Relaxed structures from a DFT study of interstitial C near the interface of SiO2 on 4H-SiC(1-100)

They can include metastable forms and reference structures, such as a clean host or a free molecule. Learned potentials proposed many of the starting structures, and made any amorphous part.

A periodic cell (C81H4O69Si112, charge -2), relaxed in r2SCAN:
266
Lattice="12.3112 0 0 0 10.0772 0 -0.1149 0.7693 25.09" pbc="T T T"
C 4.611 7.19 0.133
Si 7.621 5.144 0.168
Si 4.528 5.275 0.171
C 7.756 7.052 0.201
C 1.492 7.175 0.235
H 3.032 10.036 0.168
Si 1.481 5.284 0.311
Si 10.75 5.14 0.358
C 10.742 7.032 0.374
C 6.072 4.574 1.045
Si 6.091 2.691 1.137
Si 3.027 2.784 1.132
C 9.149 4.539 1.126
Si 3.057 7.766 1.121
Si 6.16 7.769 1.051
Si 12.293 2.648 1.158
Si 9.181 2.696 1.226
C 12.301 4.536 1.178
C 3.034 4.678 1.185
Si 9.208 7.754 1.198
Si 12.281 7.76 1.183
C 3.039 9.635 1.19
C 12.232 9.639 1.193
C 6.163 9.655 1.156
C 9.186 9.652 1.179
Si 1.495 0.199 2.044
Si 4.587 0.208 2.023
C 1.524 2.093 2.032
C 4.549 2.106 2.006
Si 7.658 0.193 2.092
Si 10.719 0.188 2.098
C 7.627 2.091 2.065
C 10.739 2.084 2.07
C 6.138 7.128 2.85
Si 6.102 5.228 2.876
Si 9.17 5.222 2.918
Si 3.037 5.264 2.95
C 9.197 7.118 2.949
C 12.276 7.113 2.942
C 3.046 7.152 2.911
Si 12.275 5.212 2.954
Si 1.503 2.723 3.821
Si 4.561 2.726 3.802
Si 7.64 2.72 3.83
Si 10.731 2.718 3.837
C 1.502 4.613 3.843
C 4.575 4.617 3.804
C 7.632 4.609 3.8
C 10.716 4.606 3.815
Si 10.737 7.747 3.845
Si 1.503 7.763 3.829
Si 4.591 7.768 3.788
Si 7.652 7.75 3.817
C 7.656 9.639 3.845
C 1.49 9.652 3.82
C 4.584 9.657 3.8
C 10.725 9.636 3.853
Si 3.036 0.205 4.704
Si 6.11 0.206 4.713
Si 9.191 0.2 4.741
Si 12.268 0.204 4.73
C 3.034 2.102 4.698
C 6.099 2.101 4.69
C 9.186 2.099 4.713
C 12.27 2.103 4.708
Si 1.487 5.253 5.625
Si 4.568 5.255 5.591
Si 7.639 5.251 5.594
Si 10.718 5.251 5.606
C 1.492 7.147 5.606
C 7.649 7.143 5.59
C 10.728 7.142 5.614
C 4.577 7.151 5.571
Si 3.023 2.738 6.477
Si 6.102 2.734 6.465
Si 9.187 2.734 6.495
Si 12.256 2.737 6.49
C 3.032 4.629 6.499
C 6.098 4.622 6.467
C 9.182 4.625 6.483
C 12.249 4.627 6.499
Si 3.033 7.774 6.497
Si 6.112 7.775 6.482
Si 9.187 7.773 6.509
Si 12.263 7.774 6.521
C 3.028 9.663 6.475
C 6.11 9.663 6.478
C 9.191 9.661 6.503
C 12.261 9.661 6.498
C 4.566 2.114 7.328
C 7.638 2.114 7.349
C 1.479 2.117 7.353
C 10.726 2.119 7.385
Si 1.487 10.294 7.385
Si 4.566 10.294 7.362
Si 7.649 10.295 7.381
Si 10.728 10.295 7.41
Si 6.092 5.267 8.247
C 6.116 7.158 8.244
Si 3.021 5.273 8.301
Si 9.183 5.271 8.278
Si 12.234 5.271 8.299
C 3.025 7.164 8.278
C 9.186 7.163 8.28
C 12.248 7.161 8.296
Si 1.459 2.757 9.129
Si 4.562 2.751 9.091
Si 7.633 2.751 9.126
C 7.624 4.64 9.101
Si 4.588 7.777 9.148
C 4.567 9.663 9.122
C 7.652 9.676 9.145
Si 10.72 2.761 9.181
C 1.461 4.646 9.163
C 4.576 4.639 9.176
C 10.697 4.648 9.21
Si 1.468 7.789 9.209
Si 7.649 7.791 9.174
Si 10.715 7.786 9.226
C 1.476 9.678 9.152
C 10.73 9.68 9.183
C 3.021 2.102 9.916
C 6.077 2.118 9.962
C 9.16 2.122 9.999
Si 3.026 10.278 10.02
Si 6.101 10.309 10.002
C -0.043 2.158 10.066
Si -0.043 10.339 10.089
Si 9.187 10.315 10.068
Si 7.612 5.306 10.856
C 4.622 7.169 10.921
Si 1.43 5.321 10.956
Si 4.603 5.28 11.004
Si 10.695 5.32 11.041
C 1.454 7.199 10.989
C 7.65 7.195 10.952
C 10.695 7.192 11.011
Si 2.989 2.765 11.619
Si 6.027 2.728 11.723
Si 9.167 2.74 11.769
C 9.083 4.614 11.759
C 2.986 4.651 11.763
Si 3.056 7.759 11.775
Si 6.125 7.854 11.831
C 3.046 9.633 11.796
C 6.101 9.731 11.763
C -0.029 9.79 11.849
Si 12.247 2.791 11.89
C 6.172 4.603 11.866
C 12.23 4.679 11.924
Si 9.199 7.878 11.937
C 9.184 9.749 11.852
Si 12.133 7.95 12.041
C 1.566 2.116 12.648
C 4.468 2.162 12.603
C 7.564 2.157 12.626
C 10.678 2.16 12.633
Si 1.541 10.293 12.707
Si 4.557 10.339 12.658
Si 7.619 10.367 12.681
Si 10.746 10.366 12.794
O 8.679 4.951 13.15
O 3.285 6.993 13.218
Si 7.136 4.481 13.525
Si 2.896 5.433 13.465
O 6.239 7.548 13.468
O 8.795 7.559 13.502
H 10.627 2.539 13.657
Si 12.2 5.245 13.74
C 11.531 7.835 13.754
O 2.053 2.669 13.93
O 7.267 2.869 13.887
Si 3.698 2.866 14.132
O 1.437 5.498 14.145
O 11.212 6.478 14.079
H 4.608 9.886 14.061
O 1.791 9.821 14.248
O 7.519 9.751 14.196
Si 7.531 8.117 14.337
O 3.891 4.495 14.374
O 10.895 10.278 14.416
O 11.603 4.146 14.774
O 6.642 5.146 14.881
Si 11.372 9.026 15.436
O 4.143 2.112 15.469
O 3.077 7.826 15.649
Si 1.925 8.993 15.643
O 7.581 7.782 15.918
O 0.516 8.344 15.992
O 10.042 8.413 16.23
Si 11.289 4.187 16.358
Si 6.142 5.135 16.411
O 5.16 6.397 16.575
O 10.871 2.683 16.719
O 10.068 5.146 16.801
O 2.459 10.069 16.754
O 11.622 10.246 16.782
Si 4.193 2.82 16.92
O 5.478 3.765 16.941
Si 4.11 7.56 16.856
Si 8.69 8.238 17.064
O 2.932 3.799 17.157
O 0.328 4.628 17.188
O 4.789 9.018 17.235
O 7.429 5.179 17.338
Si 11.784 1.561 17.462
O 1.008 2.149 17.568
Si 1.473 3.671 17.827
Si 3.703 10.137 17.774
Si 8.903 5.402 17.886
O 8.005 9.53 17.865
O 4.275 1.567 17.952
O 8.908 7.02 18.176
O 3.236 7.152 18.177
O 11.344 1.746 19.028
O 9.042 4.279 19.089
O 3.253 9.601 19.252
O 1.72 4.062 19.387
Si 8.121 10.111 19.397
Si 3.348 8.001 19.548
O 9.679 9.727 19.64
O 7.968 1.707 19.684
O 4.826 7.688 20.137
Si 8.654 3.166 20.232
O 7.055 9.233 20.347
O 11.697 8.04 20.389
O 2.105 7.566 20.468
Si 11.378 1.974 20.601
Si 10.7 9.273 20.789
Si 1.203 4.204 20.9
O 9.972 2.665 21.027
Si 6.141 8.025 21.013
O 0.448 5.643 21.064
Si 0.645 7.255 21.077
O 0.216 2.956 21.191
O 6.96 6.63 21.239
O 11.567 10.568 21.246
O 7.875 4.124 21.365
O 9.625 8.894 21.931
O 2.47 4.088 21.952
Si 7.833 5.575 22.132
O 9.263 6.357 22.372
O 5.518 8.367 22.474
O 0.653 7.832 22.583
Si 9.363 7.834 23.074
O 2.945 8.952 23.1
Si 2.75 4.484 23.492
Si 1.414 8.767 23.637
Si 4.492 8.917 23.578
O 7.321 5.414 23.691
O 0.772 10.279 23.693
O 4.968 10.488 23.726
O 4.094 5.407 23.752
O 7.643 0.891 23.859
O 10.491 0.858 23.898
O 1.462 5.396 23.906
O 7.988 8.209 23.897
H 10.702 5.485 24.042
O 10.643 8.105 24.041
Si 11.984 1.026 24.563
Si 6.167 1.112 24.554
Si 9.066 1.199 24.604
O 2.867 3.247 24.577
O 5.952 2.722 24.744
O -0.093 2.647 24.766
O 9.075 2.822 24.812

A periodic cell (C81H4O69Si112, charge -2), relaxed in r2SCAN:
266
Lattice="12.3112 0 0 0 10.0772 0 -0.1149 0.7693 25.09" pbc="T T T"
Si 7.616 5.163 0.206
Si 4.531 5.281 0.195
C 7.755 7.061 0.227
C 1.494 7.178 0.244
C 4.608 7.193 0.164
H 3.031 10.033 0.173
Si 1.477 5.289 0.326
Si 10.746 5.141 0.356
C 10.744 7.035 0.375
Si 6.087 2.693 1.147
Si 3.025 2.785 1.14
C 9.15 4.54 1.127
C 6.067 4.574 1.06
Si 3.058 7.766 1.138
Si 6.164 7.773 1.069
Si 12.287 2.65 1.164
Si 9.179 2.699 1.235
C 12.295 4.534 1.175
C 3.031 4.676 1.188
Si 9.213 7.756 1.209
Si 12.282 7.76 1.191
C 3.039 9.634 1.196
C 12.231 9.637 1.198
C 6.163 9.657 1.163
C 9.185 9.651 1.189
Si 1.494 0.197 2.047
Si 4.587 0.206 2.028
C 1.519 2.09 2.036
C 4.544 2.103 2.013
Si 7.657 0.194 2.099
Si 10.719 0.186 2.104
C 7.624 2.09 2.074
C 10.735 2.08 2.076
Si 6.113 5.225 2.876
Si 9.174 5.216 2.916
C 3.056 7.142 2.917
C 6.151 7.121 2.856
C 12.289 7.104 2.942
Si 12.282 5.205 2.951
Si 3.041 5.256 2.951
C 9.212 7.109 2.951
Si 1.502 2.715 3.825
Si 4.561 2.717 3.806
Si 7.642 2.715 3.839
Si 10.731 2.71 3.841
C 1.509 4.601 3.839
C 4.583 4.607 3.802
C 7.64 4.599 3.799
C 10.724 4.596 3.814
Si 7.666 7.741 3.813
Si 10.75 7.737 3.839
Si 1.515 7.752 3.826
Si 4.603 7.761 3.785
C 1.496 9.64 3.82
C 4.589 9.646 3.803
C 7.663 9.629 3.848
C 10.732 9.625 3.855
Si 3.043 0.192 4.7
Si 6.116 0.195 4.709
Si 9.199 0.19 4.737
Si 12.274 0.192 4.724
C 3.031 2.086 4.7
C 6.098 2.087 4.692
C 9.187 2.084 4.717
C 12.268 2.088 4.711
Si 1.501 5.229 5.613
Si 4.583 5.235 5.579
Si 7.655 5.228 5.583
Si 10.734 5.231 5.595
C 1.512 7.125 5.602
C 4.599 7.13 5.567
C 7.669 7.123 5.584
C 10.749 7.121 5.606
Si 3.027 2.717 6.47
Si 6.111 2.717 6.458
Si 9.194 2.718 6.49
Si 12.264 2.717 6.485
C 3.047 4.605 6.485
C 6.111 4.601 6.456
C 9.198 4.604 6.473
C 12.264 4.604 6.493
Si -0.03 7.75 6.501
Si 3.058 7.751 6.478
Si 6.134 7.755 6.468
Si 9.207 7.753 6.488
C 3.043 9.639 6.474
C 6.125 9.642 6.475
C 9.208 9.64 6.5
C 12.278 9.637 6.494
C 4.572 2.089 7.326
C 7.648 2.089 7.35
C 1.484 2.087 7.356
C 10.735 2.097 7.392
Si 1.502 10.27 7.373
Si 4.581 10.271 7.35
Si 7.664 10.274 7.366
Si 10.745 10.276 7.392
Si 6.111 5.238 8.222
C 6.14 7.13 8.236
Si 3.048 5.233 8.27
Si 9.204 5.238 8.251
Si 12.257 5.235 8.279
C -0.039 7.128 8.283
C 3.059 7.128 8.262
C 9.209 7.131 8.262
Si 1.476 2.71 9.125
Si 4.578 2.721 9.078
Si 7.652 2.725 9.115
C 1.491 4.599 9.136
C 7.643 4.61 9.074
Si 4.618 7.746 9.136
Si 7.672 7.765 9.143
C 4.59 9.63 9.117
C 7.675 9.649 9.137
Si 10.743 2.726 9.181
C 4.597 4.609 9.157
C 10.722 4.616 9.194
Si 1.51 7.753 9.151
Si 10.728 7.76 9.181
C 1.499 9.639 9.152
C 10.752 9.649 9.17
C 3.04 2.062 9.916
C 6.095 2.084 9.949
C 9.181 2.103 10.014
Si 3.053 10.243 10.007
Si 6.123 10.282 9.985
Si 9.21 10.296 10.037
C -0.023 2.103 10.1
Si -0.027 10.279 10.084
Si 7.637 5.25 10.816
Si 1.47 5.243 10.902
C 1.518 7.135 10.927
C 4.66 7.132 10.926
C 7.675 7.15 10.928
Si 4.631 5.236 10.969
Si 10.722 5.269 10.996
C 10.708 7.163 10.988
Si 3.024 2.72 11.613
Si 6.055 2.701 11.696
C 3.02 4.607 11.744
C 9.111 4.59 11.738
Si 9.214 2.712 11.792
C 6.183 4.567 11.818
Si 3.103 7.712 11.771
Si -0.032 7.753 11.826
Si 6.174 7.828 11.825
C 3.072 9.585 11.794
C 6.135 9.702 11.754
C 9.211 9.709 11.819
Si -0.028 2.765 11.925
C -0.044 4.648 11.877
Si 9.171 7.833 11.87
C -0.016 9.623 11.879
C 4.511 2.114 12.593
C 7.599 2.157 12.61
Si 4.588 10.301 12.646
Si 7.648 10.372 12.65
C 1.606 2.06 12.652
C 10.731 2.073 12.684
Si 1.562 10.234 12.686
Si 10.756 10.296 12.763
O 8.601 5.119 13.025
O 3.274 6.951 13.231
O 12.229 7.077 13.315
Si 7.134 4.506 13.466
Si 2.95 5.362 13.451
O 6.388 7.557 13.466
O 8.977 7.625 13.515
Si 0.015 5.434 13.617
H 10.614 2.52 13.691
O 7.32 2.905 13.852
O 2.126 2.522 13.958
Si 3.761 2.811 14.124
H 4.628 9.846 14.053
O 1.536 5.284 14.205
O 1.725 9.733 14.226
O 7.605 9.792 14.177
O 3.978 4.438 14.325
Si 7.664 8.165 14.327
O 10.795 9.775 14.322
O 10.136 4.043 14.691
O 6.581 5.195 14.782
C 11.216 4.731 14.887
O 4.223 2.153 15.505
Si 1.773 9.054 15.684
O 2.802 7.786 15.765
O 7.682 7.937 15.931
Si 11.186 9.537 15.873
O 0.237 8.65 16.042
Si 6.188 5.219 16.337
O 11.522 0.896 16.523
O 5.124 6.447 16.489
Si 11.398 4.796 16.704
O 9.971 8.869 16.7
Si 4.019 7.562 16.83
O 2.341 10.151 16.755
Si 4.306 2.914 16.93
O 5.633 3.82 16.949
O 7.584 5.372 17.08
O 4.673 9.059 17.085
O 3.135 4.002 17.188
O 10.947 3.335 17.306
O 0.6 5.104 17.324
Si 8.496 8.485 17.255
O 10.283 5.755 17.413
O 1.107 2.527 17.461
Si 11.873 2.055 17.553
Si 3.658 10.204 17.709
Si 1.665 4.001 17.846
O 4.265 1.621 17.927
Si 8.808 5.687 18.05
O 7.767 9.768 17.988
O 3.286 7.15 18.225
O 8.546 7.287 18.384
O 11.669 1.601 19.078
O 8.728 4.489 19.164
O 3.263 9.65 19.189
O 1.883 4.178 19.441
Si 8.015 10.26 19.539
Si 3.36 8.066 19.559
O 9.598 9.881 19.687
O 7.862 1.838 19.816
O 4.827 7.784 20.173
Si 8.58 3.298 20.272
O 2.077 7.69 20.445
O 11.677 8.181 20.392
O 7.018 9.332 20.492
Si 11.438 2.055 20.6
O 10.037 2.836 20.79
Si 10.643 9.385 20.823
Si 1.255 4.309 20.914
O 0.459 5.736 21.019
Si 0.623 7.356 21.064
Si 6.133 8.065 21.085
O 0.259 3.057 21.173
O 6.956 6.661 21.246
O 11.463 10.689 21.344
O 7.875 4.14 21.506
O 9.584 8.924 21.939
O 2.499 4.158 21.969
Si 7.813 5.627 22.189
O 9.252 6.393 22.393
O 5.507 8.327 22.548
O 0.641 7.872 22.583
Si 9.356 7.867 23.098
O 2.943 8.957 23.117
Si 2.76 4.515 23.52
Si 4.481 8.92 23.626
O 7.282 5.469 23.723
Si 1.412 8.781 23.657
O 0.771 10.293 23.7
O 4.966 10.49 23.734
O 4.103 5.433 23.766
O 7.641 0.897 23.863
O 10.482 0.864 23.912
O 1.459 5.415 23.912
O 7.984 8.234 23.921
H 10.696 5.5 24.035
O 10.649 8.129 24.043
Si 11.979 1.029 24.575
Si 6.165 1.115 24.565
Si 9.059 1.201 24.621
O 2.868 3.259 24.58
O -0.097 2.65 24.769
O 5.951 2.725 24.752
O 9.068 2.825 24.821

A periodic cell (C81H4O69Si112, charge -1, net moment 1 μB), relaxed in r2SCAN:
266
Lattice="12.3112 0 0 0 10.0772 0 -0.1149 0.7693 25.09" pbc="T T T"
C 4.615 7.197 0.143
Si 7.626 5.161 0.175
Si 4.542 5.284 0.172
C 7.762 7.065 0.2
C 1.503 7.185 0.235
H 3.049 10.037 0.164
Si 10.761 5.146 0.342
Si 1.492 5.295 0.309
C 10.749 7.038 0.361
C 6.082 4.578 1.046
Si 6.168 7.775 1.049
Si -0.006 2.655 1.15
Si 6.104 2.694 1.13
Si 3.04 2.787 1.123
C 9.16 4.543 1.112
Si 3.068 7.769 1.124
C 6.175 9.659 1.149
Si 9.192 2.7 1.214
C 0 4.541 1.165
C 3.047 4.681 1.177
Si 9.218 7.76 1.189
Si 12.289 7.765 1.174
C 3.054 9.637 1.188
C 12.243 9.643 1.185
C 9.198 9.656 1.169
Si 1.509 0.201 2.034
Si 4.602 0.209 2.018
C 1.538 2.094 2.02
C 4.562 2.107 2
Si 7.671 0.195 2.082
Si 10.729 0.191 2.087
C 7.64 2.091 2.055
C 10.75 2.086 2.057
C 6.151 7.123 2.84
Si 6.117 5.224 2.87
Si 9.185 5.218 2.905
Si 12.29 5.208 2.941
Si 3.055 5.259 2.942
C 3.066 7.147 2.906
C 9.211 7.115 2.934
C 12.292 7.109 2.929
Si 1.521 2.716 3.807
Si 4.58 2.719 3.796
Si 7.656 2.713 3.819
Si 10.746 2.711 3.822
C 1.52 4.605 3.828
C 4.593 4.61 3.8
C 7.649 4.601 3.788
C 10.732 4.599 3.799
Si 7.665 7.743 3.799
Si 10.751 7.74 3.825
Si 1.524 7.757 3.809
Si 4.612 7.761 3.782
C 1.509 9.645 3.807
C 4.604 9.649 3.797
C 7.672 9.632 3.833
C 10.74 9.63 3.839
Si 3.055 0.195 4.692
Si 6.133 0.195 4.708
Si 9.206 0.191 4.725
Si 12.285 0.196 4.709
C 3.051 2.092 4.689
C 6.12 2.09 4.685
C 9.203 2.088 4.7
C 12.287 2.092 4.691
Si 1.512 5.239 5.606
Si 4.594 5.239 5.584
Si 7.659 5.237 5.577
Si 10.737 5.236 5.585
C 1.525 7.133 5.579
C 4.607 7.136 5.568
C 7.662 7.127 5.564
C 10.747 7.127 5.589
Si 3.047 2.72 6.465
Si 6.13 2.716 6.46
Si 9.206 2.716 6.48
Si 12.276 2.72 6.468
C 3.055 4.611 6.489
C 6.124 4.604 6.462
C 9.202 4.604 6.462
C 12.272 4.607 6.475
Si -0.018 7.755 6.47
Si 3.063 7.755 6.475
Si 6.144 7.755 6.482
Si 9.195 7.753 6.468
C -0.028 9.645 6.476
C 3.053 9.645 6.465
C 6.14 9.643 6.479
C 9.211 9.642 6.486
C 1.499 2.097 7.339
C 4.591 2.093 7.321
C 7.667 2.09 7.351
C 10.747 2.1 7.366
Si 1.509 10.277 7.361
Si 4.596 10.274 7.352
Si 7.681 10.269 7.385
Si 10.747 10.283 7.381
Si 6.128 5.242 8.243
Si 9.203 5.245 8.249
C -0.019 7.135 8.227
C 9.189 7.133 8.219
Si 3.053 5.244 8.285
Si 12.259 5.244 8.262
C 3.065 7.137 8.258
C 6.158 7.132 8.252
Si 1.484 2.727 9.109
Si 4.596 2.725 9.08
Si 7.668 2.719 9.129
C 1.483 4.616 9.146
C 7.66 4.609 9.101
Si 4.629 7.748 9.138
Si 1.507 7.76 9.142
Si 10.726 7.766 9.085
C 1.505 9.649 9.133
C 4.603 9.635 9.113
C 10.755 9.658 9.147
Si 10.74 2.723 9.16
C 4.607 4.612 9.17
C 10.723 4.605 9.171
Si 7.699 7.75 9.211
C 7.691 9.639 9.16
C 3.049 2.073 9.899
C 6.108 2.089 9.961
C 9.198 2.072 10.016
Si 3.063 10.25 9.993
Si 6.138 10.279 10
C -0.02 2.126 10.058
Si 9.229 10.25 10.093
Si -0.025 10.304 10.051
C 10.726 7.153 10.779
Si 1.46 5.266 10.93
Si 7.653 5.28 10.858
C 1.52 7.15 10.933
C 4.665 7.138 10.916
Si 4.645 5.248 10.994
Si 10.719 5.298 10.964
C 7.723 7.149 11.008
Si 3.022 2.729 11.597
Si 6.065 2.698 11.722
Si 12.219 7.815 11.71
Si 9.211 2.701 11.779
C 3.013 4.62 11.751
C 9.132 4.575 11.751
Si 3.114 7.731 11.758
Si 6.18 7.818 11.839
C 3.08 9.601 11.771
C -0.012 9.694 11.825
C 6.142 9.701 11.761
Si -0.038 2.758 11.873
C 6.207 4.569 11.868
C 12.238 4.659 11.921
C 9.249 9.68 11.913
Si 9.417 7.778 12.149
C 1.588 2.071 12.614
C 4.495 2.13 12.595
C 7.605 2.128 12.629
Si 1.562 10.241 12.65
Si 4.591 10.307 12.646
C 10.733 2.106 12.678
Si 7.656 10.329 12.699
Si 10.783 10.317 12.811
O 8.729 4.943 13.143
C 11.16 7.423 13.142
O 3.279 6.977 13.219
Si 2.915 5.405 13.445
Si 7.179 4.465 13.522
O 6.153 7.568 13.497
H 10.691 2.518 13.691
Si 12.22 5.21 13.737
O 8.684 7.545 13.658
O 2.056 2.606 13.908
O 7.324 2.852 13.888
Si 3.702 2.83 14.107
O 1.452 5.472 14.13
O 11.266 6.496 14.125
H 4.596 9.86 14.052
O 1.724 9.697 14.177
O 7.466 9.777 14.233
O 3.891 4.459 14.362
Si 7.412 8.144 14.404
O 10.883 10.04 14.445
O 11.593 4.198 14.84
O 6.655 5.124 14.877
O 4.093 2.088 15.466
Si 1.733 8.964 15.612
O 2.759 7.702 15.732
O 0.209 8.474 15.875
Si 11.155 9.365 15.894
O 7.42 7.858 16.008
Si 11.232 4.319 16.409
Si 6.067 5.134 16.378
O 9.857 8.59 16.431
O 5.023 6.37 16.451
O 2.243 10.053 16.717
O 10.792 2.809 16.765
Si 3.949 7.495 16.821
Si 4.122 2.82 16.904
O 5.415 3.757 16.924
O 10.003 5.267 16.861
O 2.873 3.824 17.145
O 4.586 8.995 17.086
O 11.475 10.43 17.072
O 0.281 4.723 17.242
Si 8.463 8.305 17.195
O 7.33 5.222 17.347
Si 11.682 1.806 17.651
O 0.93 2.247 17.677
Si 3.541 10.12 17.693
O 4.128 1.54 17.907
Si 1.442 3.773 17.877
Si 8.792 5.452 17.933
O 7.823 9.602 17.984
O 3.229 7.077 18.223
O 8.745 7.069 18.255
O 8.967 4.322 19.121
O 11.194 2.031 19.155
O 3.138 9.575 19.172
O 1.694 4.143 19.429
Si 8.062 10.189 19.502
Si 3.326 8.003 19.55
O 9.642 9.805 19.643
O 7.929 1.775 19.768
O 4.823 7.797 20.123
Si 8.592 3.236 20.306
O 11.706 8.145 20.375
O 2.101 7.58 20.494
O 7.038 9.314 20.473
Si 11.299 2.114 20.748
Si 10.678 9.349 20.792
Si 1.181 4.286 20.948
O 0.4 5.712 21.077
Si 0.624 7.32 21.089
Si 6.116 8.073 21.052
O 9.886 2.776 21.178
O 6.935 6.677 21.227
O 11.521 10.664 21.25
O 0.18 3.058 21.286
O 7.775 4.183 21.388
O 2.477 4.147 21.947
O 9.62 8.93 21.927
Si 7.79 5.633 22.145
O 9.238 6.391 22.356
O 5.489 8.341 22.513
O 0.627 7.882 22.592
Si 9.356 7.861 23.069
O 2.942 8.967 23.104
Si 2.768 4.51 23.495
Si 1.416 8.791 23.648
Si 4.48 8.929 23.604
O 4.114 5.424 23.749
O 7.296 5.458 23.697
O 0.782 10.305 23.689
O 4.972 10.496 23.724
O 7.651 0.898 23.848
O 10.5 0.871 23.889
O 1.475 5.42 23.899
O 7.981 8.227 23.893
H 10.711 5.496 24.023
O 10.639 8.122 24.03
Si 6.176 1.119 24.547
Si 11.991 1.04 24.562
Si 9.073 1.206 24.595
O 2.879 3.261 24.564
O 5.963 2.729 24.737
O -0.084 2.66 24.756
O 9.082 2.83 24.8
